Relaxed point defects in LaPdIn (P-62m)

Each is one defect in a periodic cell, named by the atoms that it adds and removes. Nearby atoms may have rearranged, and its site needn't be the most stable one. Unless it was free, the lattice is the bulk crystal's, which may come from another functional.

One La vacancy (In18La17Pd18), relaxed in r2SCAN:
53
Lattice="7.7886 0 -8.2942 -3.8943 6.7451 -8.2942 3.8943 6.7451 8.2942" pbc="T T T"
In 1.966 6.745 -14.505
Pd 3.889 6.745 -12.448
In 4.823 5.112 -10.346
In 1.832 6.745 -10.262
In 4.823 8.378 -10.346
La 6.176 2.81 -8.297
La 2.223 3.968 -8.3
Pd 3.834 6.745 -8.275
La 7.15 6.745 -8.277
La 2.223 9.522 -8.3
La 6.176 10.68 -8.297
In -2.86 5.163 -6.285
In 1.778 6.745 -6.345
In -2.86 8.327 -6.285
Pd 3.887 2.247 -6.241
Pd 0.014 4.429 -6.159
Pd 7.816 4.499 -6.222
In 4.832 5.089 -6.237
In 4.832 8.401 -6.237
Pd 7.816 8.991 -6.222
Pd 0.014 9.061 -6.159
Pd 3.887 11.243 -6.241
La 6.19 2.778 -4.165
La 2.266 3.957 -4.156
Pd 3.874 6.745 -4.196
La 7.115 6.745 -4.179
La 2.266 9.534 -4.156
La 6.19 10.712 -4.165
La -0.683 6.745 -4.111
Pd 3.935 2.316 -2.145
Pd 7.78 4.493 -2.075
In 4.845 5.098 -2.107
In 2.011 6.745 -2.073
In 9.749 6.745 -2.092
In 4.845 8.393 -2.107
Pd 7.78 8.997 -2.075
Pd 3.935 11.174 -2.145
In 1.049 1.588 -1.986
Pd 0.013 4.502 -2.045
Pd 0.013 8.988 -2.045
In 1.049 11.902 -1.986
La 2.322 3.921 0.011
Pd 3.911 6.745 -0.011
La 7.105 6.745 -0.019
Pd 11.615 6.745 0.002
La 2.322 9.569 0.011
In 4.853 5.104 2.085
In 2.032 6.745 2.093
In 4.853 8.386 2.085
La 7.13 6.745 4.15
La 2.294 3.95 4.179
Pd 3.927 6.745 4.197
La 2.294 9.54 4.179
